Relaxed structures: Rh3Al on amorphous ZrO2

The learned potential PET-MAD made the oxide and the electrode by melting and quenching. DFT then relaxed the atoms toward forces of 0.1 eV/Å.

A periodic stack of oxide and electrode (Al21O84Rh63Zr42), relaxed in r2SCAN:
210
Lattice="10.5 0 0 0 10.5 0 0 0 25.688" pbc="T T T"
Zr 4.921 0.56 0.111
Zr 5.112 5.166 0.109
Zr 2.206 7.905 0.269
Zr 9.765 0.201 0.411
Zr 2.24 2.624 0.418
Zr 7.558 2.794 0.688
Zr 9.938 5.533 0.846
O 3.455 4.12 0.972
O 0.912 9.398 0.989
O 3.505 9.221 1.143
O 6.115 9.529 1.232
O 0.735 1.453 1.428
O 1.087 6.587 1.379
O 3.671 6.64 1.355
O 6.343 6.987 1.404
O 3.368 1.251 1.48
O 0.948 4.012 1.455
O 6.066 1.64 1.739
O 6.122 4.26 1.789
O 8.674 1.434 1.895
O 8.851 4.103 1.889
O 8.838 9.4 1.924
O 9.117 6.664 2.346
Zr 4.825 8.185 2.406
Zr 2.084 10.437 2.399
Zr 2.43 5.236 2.471
Zr 7.268 0.039 2.698
Zr 10.348 2.69 2.941
Zr 7.308 5.838 2.913
Zr 5.648 2.997 3.482
Zr 9.498 8.253 3.611
O 3.875 4.227 3.694
O 3.248 9.337 3.679
O 1.595 1.567 3.794
O 5.509 6.757 3.835
O 5.725 9.463 3.785
O 1.063 4.192 3.97
O 0.648 9.545 3.971
O 4.23 1.602 4.113
O 2.821 6.607 4.053
O 6.881 1.5 4.165
O 7.076 4.32 4.207
O 8.134 9.608 4.418
O 9.569 1.659 4.499
O 7.971 7.105 4.463
O 0.302 7.126 4.862
Zr 2.782 2.832 5.041
Zr 2.064 8.215 5.145
Zr 4.297 5.806 5.414
Zr 6.506 8.212 5.39
Zr 4.335 10.485 5.39
Zr 0.573 0.713 5.602
Zr 7.917 0.811 5.779
O 9.293 4.819 5.793
O 4.367 8.298 5.79
O 5.281 3.874 5.868
Zr 0.633 5.356 5.868
O 2.669 4.636 5.998
O 2.346 10.172 5.985
O 1.188 2.455 6.274
O 6.17 6.362 6.292
O 6.209 10.246 6.27
Zr 7.433 4.664 6.381
O 9.529 10.197 6.489
O 3.925 1.731 6.594
O 7.903 2.606 6.617
Al 4.938 3.047 7.462
Rh 2.27 7.217 7.612
Rh 3.015 4.734 8.025
Rh 4.396 8.623 7.967
Rh 1.947 9.934 8.133
Rh 6.676 7.24 8.155
Al 9.478 10.03 8.289
Al 8.146 2.401 8.381
Rh 6.846 9.996 8.373
Rh 0.355 1.709 8.531
Rh 0.592 5.433 8.642
Rh 3.006 1.908 8.662
Rh 0.2 7.971 8.9
Rh 6.796 4.485 8.997
Al 4.533 6.329 8.991
Rh 8.854 6.311 9.032
Rh 5.97 2.021 9.457
Al 4.082 0.019 9.645
Rh 9.383 3.928 9.743
Rh 1.723 3.536 10.052
Rh 4.415 3.967 10.059
Rh 8.252 8.618 10.133
Rh 8.572 0.889 10.211
Rh 2.774 8.44 10.184
Rh 5.47 8.288 10.402
Rh 0.575 10.126 10.37
Rh 2.442 5.846 10.518
Rh 7.074 6.279 10.835
Al 6.441 0.025 10.883
Al 0.065 2.132 10.906
Rh 0.646 7.687 11.356
Rh 2.251 1.283 11.705
Rh 4.765 1.723 11.69
Al 4.74 5.926 11.664
Rh 6.403 3.943 11.976
Rh 9.209 6.299 12.164
Rh 4.007 9.762 12.228
Rh 3.062 3.815 12.302
Rh 9.15 3.701 12.356
Rh 9.372 9.014 12.606
Rh 9.825 0.926 12.734
Rh 7.289 1.623 12.657
Rh 2.786 7.129 12.742
Rh 6.867 9.036 12.691
Al 1.557 9.604 12.898
Rh 0.892 5.052 12.993
Rh 6.889 6.402 13.418
Al 1.023 2.487 13.559
Al 4.891 7.874 13.579
Al 5.522 0.264 14.019
Rh 5.031 2.748 14.017
Rh 4.474 5.37 14.047
Rh 0.445 7.456 14
Rh 2.985 0.885 14.335
Al 7.104 4.056 14.421
Rh 9.23 5.356 14.565
Rh 8.11 0.021 14.669
Rh 9.23 2.542 14.69
Al 8.63 7.877 14.705
Rh 2.699 3.626 14.883
Rh 2.967 8.731 15.029
Rh 0.28 10.182 15.026
Rh 2.277 6.146 15.252
Rh 6.353 8.587 15.348
Al 0.409 4.219 15.873
Rh 6.635 1.863 16.062
Al 4.755 6.741 16.14
Rh 1.157 1.945 16.237
Rh 5.487 4.263 16.356
Rh 7.353 6.304 16.413
Al 0.767 8.18 16.381
Rh 4.768 10.363 16.39
Al 9.157 1.212 16.644
Rh 3.87 2.196 16.623
Rh 8.183 3.897 16.692
Al 2.36 10.358 16.808
Rh 10.153 6.175 17.048
Rh 8.62 8.843 16.997
Rh 2.423 4.604 17.311
Rh 2.897 7.398 17.5
Al 6.958 0.06 17.703
Rh 5.854 8.373 17.828
Rh 10.485 10.277 17.915
O 2.047 0.066 18.633
Al 8.264 6.968 18.556
Zr 2.455 2.118 18.889
O 7.271 0.817 19.321
O 9.872 6.401 19.353
O 2.356 4.205 19.476
O 3.282 7.436 19.539
O 0.45 2.418 19.567
O 8.82 3.819 19.721
O 5.068 4.529 19.938
Zr 3.278 9.423 19.868
O 3.936 1.117 19.99
Zr 9.013 1.789 20.003
Zr 0.322 4.527 19.964
O 7.268 6.548 19.996
O 5.434 9.293 20.002
Zr 6.945 4.531 20.404
Zr 3.547 5.68 20.511
Zr 5.799 0.851 20.82
O 1.355 9.204 20.773
Zr 10.447 7.747 20.911
O 8.646 8.677 20.956
O 1.447 6.183 21.078
O 7.053 2.549 21.155
Zr 6.598 8.095 21.198
O 4.816 7.104 21.791
O 9.384 1.036 21.894
O 0.376 3.84 21.901
O 3.537 9.515 22.003
O 6.796 10.09 22.078
O 3.032 4.604 22.236
O 1.791 1.499 22.321
O 6.785 5.055 22.328
O 9.79 6.254 22.285
O 5.007 1.971 22.414
Zr 1.588 10.039 22.733
O 10.466 8.713 22.823
Zr 8.711 9.735 22.88
Zr 3.254 2.726 23.005
Zr 1.215 5.382 23.056
O 8.561 3.492 23.178
O 7.469 7.78 23.204
Zr 6.492 3.153 23.319
Zr 10.237 2.401 23.393
Zr 4.119 8.092 23.461
Zr 8.388 5.716 23.605
O 0.146 0.42 24.166
O 4.725 3.96 24.213
O 2.493 6.682 24.194
O 1.566 3.356 24.255
O 2.493 9.156 24.318
O 5.28 9.444 24.505
O 10.252 5.145 24.555
O 3.463 1.563 24.725
O 5.359 6.871 24.695
O 6.425 1.749 24.904
O 8.293 9.738 24.91
O 7.094 4.424 25.069
O 9.238 2.153 25.276
O 8.478 6.741 25.413
Zr 6.927 8.16 25.367

A periodic stack of oxide and electrode (Al21O84Rh63Zr42), relaxed in r2SCAN:
210
Lattice="10.5 0 0 0 10.5 0 0 0 25.8304" pbc="T T T"
Zr 6.311 8.058 0.114
Zr 3.854 10.142 0.316
Zr 7.672 1.465 0.414
Zr 3.484 3.042 0.631
O 6.746 10.106 0.839
O 7.296 3.502 0.982
O 10.034 4.624 1.07
O 1.649 2.331 1.171
O 5.695 6.254 1.156
Zr 9.429 6.528 1.223
O 9.583 2.132 1.252
O 4.606 8.538 1.302
O 2.025 10.05 1.329
O 4.396 1.249 1.641
O 2.249 7.104 1.62
O 7.842 7.922 1.588
O 10.131 10.14 1.893
O 3.808 4.421 2.059
Zr 4.007 6.691 2.372
Zr 8.094 9.689 2.471
O 7.52 1.307 2.556
Zr 8.61 3.534 2.619
Zr 0.761 1.383 2.688
Zr 1.431 8.609 2.718
O 10.241 7.526 2.826
O 8.565 5.595 2.984
Zr 5.438 0.894 3.473
O 6.419 9.58 3.647
O 10.249 2.811 3.678
O 3.211 8.227 3.729
O 2.416 2.347 3.877
O 5.479 2.855 3.962
O 1.168 10.294 4.026
Zr 3.651 3.959 4.083
O 2.344 5.474 4.124
O 4.94 5.833 4.16
O 8.92 9.252 4.432
Zr 9.157 6.882 4.49
O 8.041 3.449 4.614
O 3.915 0.332 4.846
O 0.569 7.798 5.327
O 6.541 0.897 5.42
O 7.419 7.287 5.401
O 9.929 5.387 5.587
Zr 3.393 8.962 5.58
Zr 9.859 3.236 5.746
Zr 7.172 9.5 5.685
Zr 2.401 1.59 5.847
O 0.257 1.385 5.904
Zr 6.525 2.875 5.859
Zr 1.501 5.922 5.878
Zr 5.551 6.474 5.947
Zr 10.461 9.816 5.851
O 5.322 8.625 5.97
O 4.053 3.028 6.13
O 1.438 3.749 6.107
O 3.402 6.887 6.223
O 1.955 10.072 6.491
O 6.339 4.785 6.56
O 8.751 9.953 6.907
O 8.36 2.672 6.999
Al 3.953 3.085 8
Rh 1.753 4.531 8.129
Rh 5.507 8.683 8.093
Rh 9.4 5.63 8.19
Rh 3.55 6.447 8.336
Rh 0.948 7.206 8.394
Rh 3.882 0.422 8.501
Rh 1.596 9.66 8.472
Rh 6.069 4.204 8.559
Rh 1.673 1.972 8.689
Rh 7.686 10.15 8.697
Al 8.179 2.724 8.794
Rh 7.81 7.566 9.095
Rh 5.942 1.49 9.289
Al 3.521 8.631 9.537
Rh 9.891 9.118 9.512
Al 5.669 6.493 9.61
Rh 10.43 3.72 9.702
Rh 9.924 1.145 9.869
Rh 3.979 4.555 10.29
Rh 8.005 5.135 10.316
Rh 1.742 5.765 10.373
Al 9.92 6.736 10.356
Rh 3.443 2.109 10.54
Rh 5.893 9.168 10.525
Al 1.782 0.271 10.67
Rh 6.198 3.292 11.028
Rh 1.506 8.305 11.035
Rh 7.647 0.644 11.287
Rh 3.881 6.968 11.304
Al 8.281 8.852 11.37
Rh 8.748 2.89 11.457
Rh 5.188 0.845 11.785
Rh 6.859 7.011 11.816
Rh 0.695 2.231 12.011
Rh 10.274 4.937 12.126
Rh 10.23 10.093 12.063
Al 2.195 4.153 12.208
Al 5.295 5.245 12.394
Rh 3.95 9.213 12.435
Rh 9.726 7.407 12.771
Rh 2.833 0.899 12.893
Rh 4.277 3.136 12.865
Rh 7.679 4.673 12.979
Rh 1.693 6.494 13.08
Rh 6.546 9.453 13.214
Al 6.626 2.297 13.365
Rh 8.911 1.351 13.577
Rh 1.608 9.092 13.55
Rh 5.033 7.256 13.848
Al 10.229 3.379 14.094
Al 7.595 7.287 14.217
Al 0.755 0.729 14.291
Rh 3.452 5.232 14.377
Rh 9.083 9.427 14.391
Rh 2.147 2.831 14.523
Rh 5.823 4.379 14.849
Rh 9.296 5.576 14.798
Al 4.177 9.738 14.89
Rh 4.515 1.687 14.972
Rh 6.952 0.58 15.162
Al 0.313 7.472 15.191
Rh 8.072 3.093 15.412
Rh 2.785 7.619 15.372
Rh 1.217 5.013 15.688
Rh 6.258 8.642 15.867
Rh 10.361 1.862 16.233
Rh 0.735 9.662 16.191
Rh 2.57 0.916 16.422
Rh 4.91 6.296 16.418
Rh 3.72 3.779 16.509
Al 7.383 5.532 16.526
Rh 8.74 7.794 16.557
Al 6.003 2.503 16.748
Al 8.797 10.391 16.7
Rh 9.638 4.324 17.145
Al 2.667 6.051 17.236
Rh 4.13 8.844 17.329
Al 1.565 3.065 17.401
Rh 6.182 0.088 17.64
Rh 8.197 2.134 17.826
Rh 6.527 7.387 18.111
Al 5.252 5.23 18.715
Rh 7.72 4.784 18.84
O 2.078 6.252 18.876
O 1.444 3.222 19.211
O 3.316 9.26 19.227
O 4.698 3.537 19.253
Zr 0.394 5.172 19.573
O 7.362 8.371 19.735
Zr 7.716 10.312 19.695
O 9.882 6.755 19.8
O 9.939 10.317 19.797
O 5.756 0.771 19.921
O 8.281 1.861 19.901
Zr 10.312 1.963 20.024
Zr 3.249 7.433 20.078
Zr 6.507 2.909 20.302
O 4.564 5.885 20.346
Zr 3.962 0.079 20.634
O 2.668 1.576 20.691
Zr 3.156 3.539 20.705
Zr 8.125 6.792 20.749
O 9.88 3.763 20.928
O 7.194 4.841 21
O 1.821 4.978 21.235
O 1.692 7.906 21.253
Zr 0.233 9.44 21.432
O 4.278 8.694 21.673
O 5.008 3.551 21.809
O 9.249 8.22 21.841
O 7.515 10.262 21.935
O 10.271 1.153 21.954
O 6.478 7.376 22.021
O 7.389 2.359 22.223
O 2.144 10.082 22.183
O 4.686 0.709 22.526
Zr 5.535 5.718 22.525
Zr 8.712 3.982 22.724
O 8.807 5.985 22.675
O 2.723 3.13 22.798
Zr 6.045 9.223 22.881
O 3.555 6.291 22.978
Zr 2.667 8.207 23.183
Zr 8.709 0.744 23.369
Zr 2.368 1.219 23.362
Zr 1.854 5.042 23.382
Zr 5.516 2.389 23.513
O 6.77 4.351 23.612
O 10.231 9.561 23.557
O 1.098 6.986 23.656
O 0.028 4.307 23.761
Zr 9.309 7.572 23.862
O 7.545 8.638 24.218
O 6.732 1.081 24.401
O 8.883 2.612 24.424
O 5.698 6.542 24.443
O 0.859 1.358 24.648
O 4.893 9.141 24.57
O 2.316 9.55 24.716
O 3.732 1.422 24.886
O 4.993 3.602 25.169
O 2.153 4.124 25.242
O 9.005 0.215 25.357
O 8.211 6.238 25.401
Zr 0.199 3.2 25.586
Zr 6.491 4.997 25.607
Zr 0.375 9.949 25.641
O 10.245 7.994 25.771

A periodic stack of oxide and electrode (Al21O84Rh63Zr42), relaxed in r2SCAN:
210
Lattice="10.5 0 0 0 10.5 0 0 0 25.8674" pbc="T T T"
O 8.928 4.696 0.045
Zr 6.779 6.263 0.025
O 4.958 10.356 0.002
Zr 8.478 9.482 0.071
Zr 1.982 5.688 0.229
Zr 3.995 8.648 0.237
Zr 8.056 2.739 0.326
O 0.808 0.865 0.396
Zr 2.251 2.296 0.642
O 6.225 1.839 0.779
O 5.106 6.92 0.82
O 8.698 0.839 0.935
O 6.591 4.428 1.009
O 2.632 7.281 1.385
O 6.917 9.245 1.393
O 8.198 6.807 1.507
O 2.524 4.163 1.575
O 3.778 1.427 1.816
Zr 4.956 3.545 1.786
O 0.467 6.004 1.779
O 9.633 9.14 1.854
Zr 5.731 0.309 2.154
Zr 10.252 0.731 2.234
O 8.938 3.008 2.228
Zr 9.16 5.105 2.217
O 4.249 9.274 2.369
O 1.349 2.054 2.628
Zr 0.84 7.884 2.676
O 1.325 9.9 2.886
O 4.308 5.073 2.987
Zr 4.253 7.092 3.029
Zr 7.857 8.326 3.04
O 5.851 2.379 3.165
O 6.302 7.059 3.237
Zr 2.846 0.649 3.529
O 7.146 10.249 3.622
Zr 1.972 4.056 3.651
O 10.445 4.23 3.843
O 7.877 4.84 3.89
O 2.258 7.375 3.977
O 9.712 7.52 3.954
O 9.691 1.129 4.189
O 3.305 2.637 4.155
Zr 8.844 3.059 4.538
O 4.585 0.372 4.615
Zr 5.194 2.663 5.129
Zr 6.544 6.074 5.081
O 4.588 6.904 5.069
O 7.435 8.216 5.184
O 2.363 4.881 5.337
O 1.978 0.48 5.467
O 7.196 1.901 5.477
O 5.661 4.436 5.714
Zr 7.239 10.318 5.671
Zr 2.689 6.72 5.991
Zr 0.089 0.772 6.072
Zr 9.304 7.612 6.111
O 9.903 2.653 6.233
O 9.216 9.772 6.238
O 8.156 5.98 6.356
O 0.694 7.15 6.474
Zr 3.784 10.494 6.602
O 3.161 8.627 6.675
O 4.175 2.1 6.801
O 5.802 10.149 6.989
Rh 9.899 2.024 8.294
Al 5.223 6.079 8.405
Rh 7.769 6.301 8.423
Rh 0.068 6.649 8.446
Al 4.269 2.289 8.545
Rh 7.298 1.855 8.593
Rh 2.518 5.806 8.566
Rh 3.77 8.09 8.554
Rh 2.523 0.083 9.112
Rh 5.244 0.07 9.085
Al 8.339 3.989 9.181
Rh 0.467 4.167 9.237
Rh 5.812 4.005 9.573
Al 10.487 10.337 9.58
Rh 7.737 10.211 9.842
Rh 9.16 8.23 9.88
Rh 3.158 3.855 10.011
Rh 6.202 8.073 10.002
Rh 1.482 8.268 9.996
Rh 1.206 2.02 10.324
Rh 9.299 5.748 10.626
Rh 4.115 6.291 10.629
Rh 9.051 1.794 10.734
Al 6.751 5.905 10.843
Al 6.307 1.724 10.871
Rh 3.899 9.135 10.859
Rh 3.697 1.395 10.987
Rh 1.506 5.773 10.998
Rh 1.636 10.272 11.711
Rh 7.615 3.731 11.782
Al 10.328 3.841 11.826
Rh 6.291 9.843 11.936
Rh 4.917 3.655 12.007
Al 10.409 7.586 11.997
Rh 9.433 9.932 12.026
Rh 7.856 7.673 12.284
Rh 2.217 3.389 12.441
Al 2.535 7.653 12.423
Rh 5.153 7.647 12.641
Rh 0.081 1.635 12.958
Rh 7.805 1.257 13.117
Rh 5.105 1.316 13.175
Rh 3.681 5.513 13.289
Rh 6.396 5.537 13.283
Rh 8.952 5.251 13.396
Rh 3.727 9.681 13.423
Rh 1.042 5.653 13.501
Rh 2.494 1.25 13.92
Rh 0.961 9.238 13.914
Rh 6.35 3.214 14.25
Rh 9.516 7.53 14.384
Al 3.852 3.27 14.491
Rh 6.19 9.956 14.577
Al 8.812 10.025 14.692
Rh 9.044 2.925 14.77
Al 1.02 3.322 14.759
Rh 3.598 7.623 14.919
Rh 6.88 7.555 14.917
Rh 0.359 0.954 15.528
Al 5.111 5.735 15.477
Al 1.281 7.233 15.503
Rh 7.568 5.012 15.683
Rh 2.577 5.052 15.681
Rh 10.153 5.228 15.766
Al 4.714 0.988 15.921
Rh 7.182 1.501 16.01
Rh 2.594 9.927 15.953
Rh 2.602 2.148 16.498
Rh 10.465 9.045 16.52
Al 5.115 8.612 16.603
Al 8.715 7.275 16.729
Rh 5.038 3.624 16.773
Rh 7.447 9.432 16.938
Rh 0.151 3.035 17.286
Al 9.255 0.833 17.424
Al 8.103 3.387 17.35
Rh 6.457 6.522 17.512
Rh 3.833 6.586 17.48
Rh 1.048 6.064 17.728
Al 2.068 8.319 17.938
Al 2.675 4.154 17.987
Rh 1.217 0.257 18.101
Rh 4.003 10.1 18.148
Rh 9.123 5.429 18.224
Zr 6.25 1.328 18.65
O 8.088 0.205 18.754
O 7.414 3.002 19
O 5.234 6.558 19.264
O 1.561 7.316 19.485
O 3.014 4.596 19.717
Zr 5.18 4.557 19.701
O 4.956 2.521 19.891
O 7.66 8.271 19.986
Zr 5.582 8.373 20.041
O 5.38 10.436 19.975
O 0.525 10.105 20.126
O 0.428 3.337 20.292
O 9.653 5.523 20.328
Zr 8.811 3.482 20.454
Zr 8.985 9.842 20.457
Zr 1.272 5.303 20.629
O 9.264 1.458 20.86
O 7.102 4.914 20.897
O 2.811 0.177 21.02
Zr 1.006 1.489 21.03
Zr 2.024 8.71 20.978
Zr 8.254 6.733 21.278
O 3.973 8.05 21.308
Zr 4.399 1.351 21.487
O 9.798 8.13 21.484
O 6.898 2.191 21.744
O 4.694 4.992 21.749
O 2.652 2.507 21.789
O 1.738 6.783 22.048
O 6.351 7.618 22.039
O 7.93 10.055 22.154
O 8.76 3.658 22.545
Zr 6.39 3.977 22.725
O 1.065 4.375 22.662
O 1.456 9.174 22.839
O 0.2 1.077 22.858
Zr 4.375 6.646 22.916
Zr 8.456 1.505 23.004
O 5.138 0.248 23.088
O 4.687 2.824 23.122
O 9.121 6.206 23.091
Zr 0.168 7.613 23.364
Zr 6.454 9.208 23.456
Zr 2.738 3.554 23.576
O 6.11 5.599 23.999
Zr 10.008 4.42 24.094
O 4.747 8.152 24.188
O 6.921 2.771 24.347
O 3.225 5.553 24.31
Zr 1.222 0.021 24.407
O 7.484 0.218 24.526
O 2.697 1.522 24.489
O 10.047 9.153 24.623
O 9.426 2.46 24.675
Zr 5.216 1.575 24.808
O 0.539 6.258 24.837
O 7.42 8.039 24.86
O 1.341 3.764 25.2
O 2.277 9.098 25.333
O 4.114 3.14 25.707

A periodic stack of oxide and electrode (Al21O84Rh63Zr42), relaxed in r2SCAN:
210
Lattice="10.5 0 0 0 10.5 0 0 0 25.767" pbc="T T T"
Zr 8.925 8.973 0.31
Zr 6.904 5.648 0.431
Zr 3.657 7.347 0.362
O 4.868 9.056 0.499
Zr 9.81 3.924 0.581
O 1.093 2.702 0.736
O 8.413 2.224 0.768
O 2.609 0.606 0.858
O 1.94 8.207 1.004
Zr 6.328 2.258 1.139
O 0.67 5.239 1.088
O 7.383 7.691 1.127
O 5.093 6.192 1.193
O 10.484 10.431 1.221
O 3.118 4.026 1.621
O 9.883 7.793 1.647
O 7.892 10.15 1.807
O 6.155 4.132 1.883
O 8.377 5.26 1.931
O 5.189 0.829 1.991
Zr 6.027 9.365 2.259
Zr 1.887 9.856 2.269
Zr 1.063 6.711 2.371
Zr 9.299 1.156 2.558
O 9.882 3.173 2.662
O 3.275 6.847 2.659
Zr 1.6 3.148 2.867
Zr 4.303 4.997 2.906
Zr 8.409 7.2 3.02
O 7.389 2.061 3.209
O 3.828 9.547 3.239
O 1.105 1.053 3.271
Zr 7.683 4.093 3.549
O 6.317 7.801 3.549
O 1.727 5.039 3.59
O 3.569 2.793 3.733
O 1.457 8.504 3.737
O 10.231 6.62 3.896
Zr 4.403 0.988 4.186
O 5.784 4.389 4.234
O 6.294 10.323 4.245
O 8.647 8.643 4.431
O 9.337 0.949 4.555
O 7.935 5.83 4.582
Zr 3.297 7.79 4.601
O 1.04 3.073 5.025
O 3.767 5.674 4.958
O 2.894 0.488 5.407
Zr 0.92 1.079 5.44
Zr 7.493 1.332 5.386
Zr 6.788 8.546 5.489
O 5.521 2.057 5.569
O 8.08 3.378 5.592
Zr 10.245 7.83 5.624
Zr 1.652 4.984 5.656
O 4.744 8.487 5.815
O 1.806 7.182 5.947
Zr 4.918 4.03 6.035
O 0.303 9.697 5.982
O 10.303 5.534 6.376
Zr 8.232 5.308 6.63
O 8.343 7.453 6.649
O 7.095 10.208 6.662
O 3.004 3.94 6.788
O 6.169 5.351 6.807
Rh 3.778 9.938 7.306
Rh 8.767 2.719 7.583
Rh 10.031 0.117 7.677
Rh 1.597 7.945 8.121
Al 6.085 10.303 8.202
Rh 0.18 4.61 8.326
Rh 1.952 0.927 8.358
Al 2.336 3.375 8.387
Rh 9.205 8.049 8.521
Rh 6.382 4.283 8.6
Rh 4.49 1.778 8.861
Rh 4.194 8.001 8.914
Rh 7.068 1.86 9.174
Rh 2.672 5.98 9.342
Rh 6.756 8.27 9.441
Rh 10.283 1.932 9.552
Al 0.594 9.621 9.621
Rh 8.53 10.264 9.754
Rh 8.056 6.056 9.918
Al 0.199 6.514 9.852
Rh 3.598 10.163 9.953
Rh 4.038 3.936 10.142
Al 9.028 3.886 10.188
Rh 5.404 6.083 10.187
Rh 1.34 4.254 10.759
Al 1.973 1.714 10.853
Rh 1.922 8.053 10.884
Rh 6.508 3.611 11.037
Rh 6.132 10.492 10.988
Rh 9.47 8.219 11.181
Rh 8.253 1.71 11.426
Rh 4.534 8.247 11.443
Rh 4.391 1.79 11.535
Rh 10.384 0.252 11.676
Rh 3.354 5.75 11.894
Al 7 8.083 11.894
Rh 9.649 5.564 12.101
Rh 10.357 2.888 12.399
Rh 2.768 10.128 12.39
Rh 6.848 5.732 12.497
Al 4.88 3.977 12.894
Rh 2.417 3.191 13.031
Rh 7.945 10.052 12.956
Al 0.494 8.836 13.121
Al 8.19 3.836 13.201
Rh 6.486 1.88 13.253
Al 1.236 5.438 13.43
Rh 2.612 7.641 13.492
Rh 5.308 9.802 13.474
Rh 8.813 7.474 13.678
Rh 1.101 0.942 13.821
Rh 5.169 7.166 13.772
Rh 4.02 1.462 14.102
Al 9.048 1.436 14.189
Rh 3.539 5.332 14.537
Rh 9.702 5.412 14.945
Al 7.019 5.812 15.021
Rh 6.92 8.544 15.039
Rh 2.842 9.763 15.006
Rh 0.399 3.06 15.056
Rh 9.484 9.65 15.09
Rh 5.457 3.502 15.353
Rh 0.739 7.653 15.391
Rh 6.817 0.806 15.604
Al 2.893 3.13 15.59
Rh 8.149 3.322 15.627
Rh 3.406 7.418 16.13
Al 0.946 0.271 16.219
Rh 1.563 5.158 16.312
Al 4.931 9.514 16.309
Rh 8.714 7.291 16.452
Rh 4.145 1.309 16.706
Rh 9.345 1.377 16.948
Al 4.404 5.375 17.093
Al 7.944 9.657 17.139
Al 10.048 3.902 17.335
Rh 6.817 5.033 17.325
Rh 1.576 2.283 17.444
Al 6.472 2.566 17.369
Rh 6.225 7.828 17.513
Al 1.442 7.189 17.686
Rh 10.338 9.078 17.667
Rh 2.606 9.649 17.686
Rh 6.1 0.344 18.206
O 3.848 5.298 18.919
O 10.285 4.524 19.063
O 7.56 5.469 19.178
O 2.667 2.543 19.252
Zr 1.925 4.416 19.317
O 1.691 6.672 19.423
O 5.58 7.342 19.469
Zr 9.585 1.169 19.568
O 10.235 9.718 19.653
Zr 3.376 0.748 19.773
O 2.574 9.204 19.901
Zr 5.724 5.041 19.988
O 7.839 0.17 20.079
Zr 3.625 7.344 20.131
O 8.312 2.813 20.218
O 5.355 0.381 20.281
Zr 6.399 9.058 20.251
O 5.443 3.184 20.532
Zr 8.888 4.919 20.531
Zr 0.589 8.179 20.543
O 0.291 1.966 21.017
Zr 6.822 1.787 21.052
O 1.877 4.435 21.347
O 9.767 6.763 21.401
O 4.382 5.912 21.503
O 4.729 8.624 21.516
O 2.918 0.707 21.683
O 7.044 5.206 21.677
O 2.253 7.524 21.849
O 7.388 8.506 21.95
O 0.434 9.375 22.212
O 9.516 4.263 22.379
Zr 0.753 3.162 22.505
O 8.177 0.731 22.567
Zr 2.903 9.504 22.635
O 6.715 2.645 22.906
Zr 9.034 9.421 22.954
Zr 2.954 5.938 23.076
Zr 5.99 4.486 23.279
Zr 9.839 6.04 23.507
Zr 5.887 8.325 23.468
O 4.028 4.233 23.564
O 4.782 10.081 23.609
O 1.088 5.191 23.689
O 1.951 2.387 24.034
O 3.811 7.691 23.967
Zr 8.007 1.804 24.305
O 6.224 6.363 24.276
O 9.74 7.913 24.301
O 2.263 10.239 24.378
O 9.943 2.664 24.47
O 7.445 9.023 24.477
O 9.528 0.086 24.664
O 6.773 3.829 25.121
O 8.878 5.346 25.102
O 2.952 5.712 25.236
Zr 0.885 0.997 25.257
O 6.454 0.959 25.304
Zr 4.299 0.394 25.412
Zr 2.891 3.663 25.401
O 4.436 2.434 25.684
